Relaxed structures from a DFT study of interstitial O in a stack of amorphous HfO2 between Pt(111) electrodes

They can include metastable forms and reference structures, such as a clean host or a free molecule. Learned potentials proposed many of the starting structures, and made any amorphous part.

A periodic cell (Hf46O93Pt75), relaxed in r2SCAN:
214
Lattice="10.0476 0 0 0.3865 10.0402 0 -0.5314 -0.224 28.2501" pbc="T T T"
Pt 3.573 5.849 0.035
Pt 9.017 7.306 0.02
Pt 7.055 9.313 0.018
Pt 4.549 1.168 0.105
Pt 6.262 6.406 0.057
Pt 8.923 1.482 2.223
Pt 6.899 3.538 2.174
Pt 9.735 4.124 2.164
Pt 2.411 4.829 2.228
Pt 5.876 8.168 2.233
Pt 3.478 0.064 2.342
Pt 6.224 0.843 2.255
Pt 1.532 2.057 2.307
Pt 4.186 2.795 2.326
Pt 5.06 5.511 2.343
Pt 7.8 6.141 2.265
Pt 0.465 6.739 2.299
Pt 3.166 7.477 2.317
Pt 8.556 8.842 2.276
Pt 1.217 9.366 2.295
Pt 8.308 3.094 4.36
Pt 1.353 3.88 4.42
Pt 7.8 0.344 4.516
Pt 0.446 0.792 4.501
Pt 5.743 2.363 4.489
Pt 6.585 5.112 4.542
Pt 5.482 9.71 4.512
Pt 3.08 1.69 4.57
Pt 3.932 4.47 4.577
Pt 9.335 5.656 4.573
Pt 4.716 7.102 4.609
Pt 7.42 7.715 4.554
Pt 10.082 8.279 4.617
Pt 1.991 6.442 4.673
Pt 2.757 8.986 4.662
O 0.018 2.614 5.21
Pt 4.688 1.236 6.723
Pt 7.428 1.964 6.719
Pt 5.511 3.929 6.741
Pt 2.72 3.346 6.792
Pt 8.189 4.64 6.835
Pt 7.082 9.322 6.79
Pt 9.358 -0.01 6.914
Pt 1.959 0.637 6.874
Pt 3.534 6.007 6.921
Pt 6.258 6.642 6.851
Pt 8.957 7.314 6.897
Pt 4.326 8.653 6.869
Pt 0.803 5.314 7.038
Pt 1.541 7.998 7.083
Pt 0.052 2.677 7.227
Pt 4.361 2.802 8.947
Pt 3.622 0.247 9.106
Pt 6.284 0.843 9.065
Pt 7.087 3.459 9.098
Pt 5.213 5.456 9.063
Pt 2.384 4.955 9.198
Pt 7.822 6.269 9.172
Pt 3.193 7.669 9.206
Pt 5.919 8.246 9.151
Pt 8.879 1.494 9.332
Pt 1.724 2.278 9.267
Pt 1.248 9.741 9.329
Pt 9.698 4.213 9.408
Pt 0.403 7.001 9.395
Pt 8.55 8.93 9.376
O 5.301 4.732 11.074
O 2.822 5.042 11.212
O 3.242 7.83 11.271
O 0.945 0.134 11.414
O 9.271 4.312 11.431
Hf 3.859 3.15 11.525
O 10.011 6.829 11.51
Hf 4.862 6.705 11.626
Hf 8.99 0.819 11.914
Hf 7.187 4.106 11.867
O 3.751 1.03 11.963
Hf 7.943 7.973 12.138
Hf 1.403 8.2 12.062
O 5.849 8.389 12.077
O 7.164 -0.012 12.238
Hf 1.004 4.936 12.257
O 6.998 6.12 12.32
O 7.969 2.392 12.611
O 5.455 2.971 12.75
O 2.204 3.163 12.687
O 9.659 8.983 12.991
Hf 5.279 0.195 13.142
O 0.146 1.696 13.317
O 1.853 6.534 13.302
Hf 2.103 1.168 13.371
O 4.652 6.431 13.594
O 2.237 9.085 13.703
O 7.266 4.262 14.048
O 0.111 4.483 14.03
O 7.76 7.732 14.16
O 3.984 1.549 14.38
Hf 8.852 2.821 14.46
O 4.677 9.096 14.541
Hf 6.518 6.12 14.638
Hf 3.25 7.514 14.638
O 6.404 0.897 14.753
Hf 5.58 2.874 14.853
Hf 9.369 8.843 15.162
O 8.927 0.934 15.386
O 1.853 1.215 15.402
O 0.312 7.161 15.495
O 5.056 4.597 15.606
Hf 0.807 5.338 15.787
O 2.723 5.805 15.836
O 7.336 2.901 16.15
Hf 3.672 0.263 16.165
O 9.835 3.389 16.227
O 5.398 7.023 16.155
O 7.73 6.012 16.309
O 3.119 8.391 16.473
O 7.966 8.894 16.571
O 4.921 1.897 16.678
Hf 7.017 0.841 16.829
O 0.52 9.36 16.789
Hf 0.434 1.396 16.912
Hf 4.237 5.652 17.258
Hf 8.258 4.418 17.418
O 5.748 9.544 17.546
Hf 6.772 7.625 17.654
O 2.145 0.49 17.75
O 0.237 5.269 17.756
O 8.727 1.234 17.933
Hf 1.766 8.419 18.011
O 6.034 4.425 18.097
O 3.259 4.03 18.157
Hf 4.828 2.784 18.514
O 0.936 2.697 18.627
O 2.55 6.479 18.587
O 5.107 6.846 18.765
O 6.555 1.613 18.851
O 7.816 6.165 18.899
O 4.079 1.124 19.336
O 8.34 3.734 19.252
Hf 1.463 4.62 19.362
O 0.349 7.972 19.529
O 7.42 8.561 19.454
Hf 2.121 1.328 19.677
O 2.804 8.907 19.689
Hf 8.612 1.812 19.908
Hf 5.759 0.046 20.014
O 0.252 0.512 19.953
Hf 6.625 4.735 20.136
Hf 3.736 7.125 20.315
O 4.967 3.579 20.388
Hf 8.758 7.274 20.424
O 2.319 3.038 20.795
O 0.111 5.379 20.847
O 2.639 5.484 21.013
O 7.444 0.69 21.094
O 5.094 8.564 21.188
Hf 1.264 9.044 21.213
O 5.125 5.872 21.345
O 7.356 3.254 21.371
O 9.741 2.524 21.528
O 7.685 5.822 21.544
O 2.332 0.539 21.644
O 5.054 1.057 21.682
Hf 3.811 3.987 22.044
O 0.043 7.69 22.091
O 2.656 7.772 22.092
O 7.785 8.319 22.205
Hf 8.967 4.254 22.342
Hf 6.221 7.154 22.459
Hf 6.649 1.812 22.729
Hf 1.364 6.137 22.724
O 0.111 0.085 22.778
Hf 1.175 1.915 22.758
Hf 3.901 -0.151 22.867
O 0.966 4.08 23.052
O 5.505 3.559 23.24
O 3.017 2.588 23.36
O 3.048 5.25 23.726
O 9.4 5.77 23.662
Hf 9.184 8.853 23.722
O 5.185 8.295 23.804
O 7.818 0.61 23.946
O 8.047 3.175 23.916
O 5.171 0.91 24.083
O 6.325 6.034 24.099
O 2.505 0.022 24.343
O 0.904 7.554 24.578
O 0.701 2.3 24.765
Hf 2.312 3.779 24.941
Hf 6.18 4.269 25.064
O 8.065 7.757 25.134
Hf 8.893 1.721 25.336
O -0.342 -0.149 25.452
Hf 9.365 6.183 25.587
Hf 5.866 7.623 25.566
Hf 1.938 8.959 25.628
O 4.295 3.3 25.691
O 0.958 4.976 25.945
Hf 5.073 1.316 25.973
O 6.842 2.234 26.02
O 7.981 4.764 26.044
O 3.807 8.144 26.156
O 5.444 5.802 26.344
O 6.267 9.492 26.287
Pt -0.41 2.268 28.024
Pt 1.439 0.279 28.139
Pt 2.179 2.896 28.143
Pt 7.888 4.446 28.121
Pt 0.501 4.968 28.066
Pt 6.988 1.814 28.197
Pt 4.824 3.542 28.244
Pt 1.062 7.661 28.151
Pt 3.742 8.28 28.213
Pt 9.241 9.706 28.237

A periodic cell (Hf46O93Pt75), relaxed in r2SCAN:
214
Lattice="10.0476 0 0 0.3865 10.0402 0 -0.5314 -0.224 28.2501" pbc="T T T"
Pt 4.568 1.139 0.107
Pt 5.39 3.741 0.116
Pt 3.571 5.796 0.13
Pt 6.264 6.365 0.064
Pt 9.765 4.131 2.077
Pt 7.81 6.067 2.231
Pt 5.853 8.107 2.23
Pt 8.555 8.743 2.214
Pt 3.459 0.051 2.344
Pt 6.216 0.793 2.271
Pt 8.902 1.427 2.267
Pt 1.47 2.054 2.283
Pt 4.111 2.767 2.314
Pt 7.029 3.453 2.288
Pt 2.342 4.787 2.306
Pt 0.476 6.763 2.306
Pt 5.061 5.433 2.401
Pt 3.144 7.474 2.359
Pt 1.184 9.416 2.37
Pt 5.577 2.383 4.429
Pt 7.772 0.07 4.475
Pt 8.748 3.174 4.476
Pt 1.233 3.821 4.546
Pt 6.653 4.979 4.523
Pt 7.396 7.569 4.494
Pt 5.428 9.677 4.495
Pt 0.323 1.014 4.583
Pt 2.951 1.701 4.555
Pt 3.841 4.453 4.612
Pt 9.389 5.738 4.569
Pt 4.68 7.062 4.623
Pt 1.974 6.442 4.713
Pt 10.111 8.322 4.657
Pt 2.689 9.052 4.698
O 7.369 1.9 5.189
Pt 4.611 1.244 6.686
Pt 5.526 3.928 6.746
Pt 0.014 2.67 6.843
Pt 2.767 3.367 6.831
Pt 8.191 4.64 6.822
Pt 6.247 6.591 6.825
Pt 7.03 9.217 6.759
Pt 1.916 0.642 6.883
Pt 3.531 6.029 6.947
Pt 8.964 7.348 6.89
Pt 4.313 8.654 6.878
Pt 9.316 -0.015 6.955
Pt 0.798 5.311 7.046
Pt 1.542 8.006 7.127
Pt 7.207 1.742 7.188
Pt 4.44 2.821 8.955
Pt 3.731 0.304 9.105
Pt 1.706 2.34 9.107
Pt 5.242 5.518 9.073
Pt 7.172 3.599 9.162
Pt 2.421 5.016 9.214
Pt 7.847 6.372 9.15
Pt 3.28 7.735 9.23
Pt 6.023 8.406 9.163
Pt 9.064 1.653 9.308
Pt 9.766 4.336 9.343
Pt 1.323 9.78 9.347
Pt 0.458 7.061 9.422
Pt 8.637 9.031 9.404
Pt 6.409 0.978 9.514
O 5.311 4.755 11.068
O 2.846 5.079 11.23
O 3.244 7.868 11.293
O 0.966 0.165 11.425
O 9.303 4.302 11.383
Hf 3.873 3.166 11.509
O 9.977 6.853 11.537
Hf 4.844 6.71 11.641
Hf 8.993 0.852 11.88
O 3.762 1.046 11.949
Hf 7.2 4.13 11.867
O 5.849 8.395 12.043
Hf 7.949 7.99 12.124
Hf 1.387 8.218 12.067
O 7.142 0.024 12.188
Hf 1.004 4.945 12.244
O 7.006 6.138 12.32
O 7.968 2.412 12.606
O 2.188 3.163 12.635
O 5.45 3.016 12.753
O 9.641 9.028 12.978
Hf 5.271 0.2 13.14
O 0.137 1.706 13.307
O 1.852 6.553 13.292
Hf 2.095 1.18 13.353
O 4.65 6.441 13.601
O 2.214 9.102 13.713
O 0.115 4.492 14.015
O 7.276 4.281 14.056
O 7.749 7.766 14.147
O 3.982 1.557 14.364
Hf 8.85 2.83 14.455
O 4.666 9.1 14.526
Hf 6.524 6.137 14.635
Hf 3.235 7.526 14.633
O 6.403 0.905 14.738
Hf 5.578 2.889 14.848
Hf 9.367 8.864 15.153
O 8.924 0.948 15.381
O 1.848 1.24 15.389
O 0.305 7.176 15.475
O 5.052 4.609 15.601
Hf 0.798 5.352 15.778
O 2.715 5.815 15.828
O 7.329 2.908 16.146
Hf 3.667 0.272 16.156
O 9.828 3.406 16.219
O 5.4 7.033 16.15
O 7.734 6.029 16.304
O 3.114 8.398 16.467
O 7.967 8.906 16.566
O 4.915 1.907 16.667
Hf 7.012 0.851 16.822
O 0.52 9.371 16.779
Hf 0.434 1.408 16.903
Hf 4.233 5.665 17.25
Hf 8.252 4.428 17.412
O 5.741 9.553 17.521
Hf 6.769 7.637 17.646
O 2.146 0.498 17.738
O 0.233 5.28 17.748
O 8.723 1.247 17.922
Hf 1.759 8.426 18.006
O 3.258 4.042 18.147
O 6.031 4.432 18.09
Hf 4.822 2.792 18.505
O 0.938 2.701 18.61
O 2.545 6.489 18.578
O 6.549 1.616 18.844
O 5.102 6.859 18.755
O 7.809 6.173 18.895
O 8.342 3.741 19.245
O 4.076 1.128 19.328
Hf 1.463 4.623 19.349
O 7.411 8.571 19.448
O 0.339 7.976 19.523
Hf 2.116 1.329 19.669
O 2.797 8.915 19.682
O 0.245 0.511 19.936
Hf 8.603 1.814 19.897
Hf 5.751 0.055 20.017
Hf 6.622 4.739 20.13
Hf 3.733 7.131 20.306
O 4.966 3.582 20.377
Hf 8.746 7.281 20.421
O 2.321 3.041 20.773
O 0.117 5.387 20.843
O 2.642 5.481 20.995
O 7.439 0.692 21.091
O 5.086 8.569 21.189
Hf 1.252 9.048 21.206
O 5.123 5.878 21.333
O 7.349 3.25 21.359
O -0.301 2.529 21.498
O 7.681 5.822 21.54
O 2.321 0.538 21.638
O 5.046 1.063 21.678
Hf 3.808 3.98 22.031
O 0.033 7.692 22.087
O 2.641 7.767 22.077
O 7.773 8.318 22.201
Hf 8.96 4.246 22.326
Hf 6.21 7.152 22.462
Hf 6.646 1.809 22.73
Hf 1.16 1.913 22.749
Hf 1.356 6.13 22.692
O 0.094 0.089 22.77
Hf 3.892 -0.147 22.867
O 0.961 4.072 23.039
O 5.503 3.557 23.234
O 3.009 2.575 23.334
O 9.397 5.76 23.646
O 3.045 5.243 23.699
Hf 9.174 8.847 23.724
O 5.169 8.292 23.805
O 8.072 3.146 23.884
O 7.799 0.592 23.951
O 5.162 0.906 24.077
O 6.301 6.031 24.102
O 2.496 0.006 24.345
O 0.889 7.548 24.579
O 0.7 2.294 24.76
Hf 2.307 3.776 24.916
Hf 6.137 4.264 25.072
O 8.059 7.74 25.127
Hf 8.88 1.72 25.322
O -0.347 -0.153 25.45
Hf 9.363 6.169 25.567
Hf 5.841 7.607 25.569
Hf 1.926 8.948 25.629
O 4.256 3.279 25.664
O 0.978 4.981 25.944
Hf 5.061 1.323 25.967
O 6.815 2.248 25.994
O 7.963 4.749 26.007
O 3.786 8.117 26.165
O 6.241 9.482 26.276
O 5.405 5.78 26.35
Pt -0.422 2.216 27.992
Pt 7.904 4.407 28.068
Pt 0.506 4.916 28.051
Pt 1.447 0.241 28.16
Pt 6.99 1.767 28.241
Pt 2.187 2.858 28.158
Pt 8.501 7.028 28.231
Pt 1.075 7.633 28.188
Pt 3.748 8.243 28.221
Pt 6.529 9.041 28.245
Pt 9.254 9.653 28.24
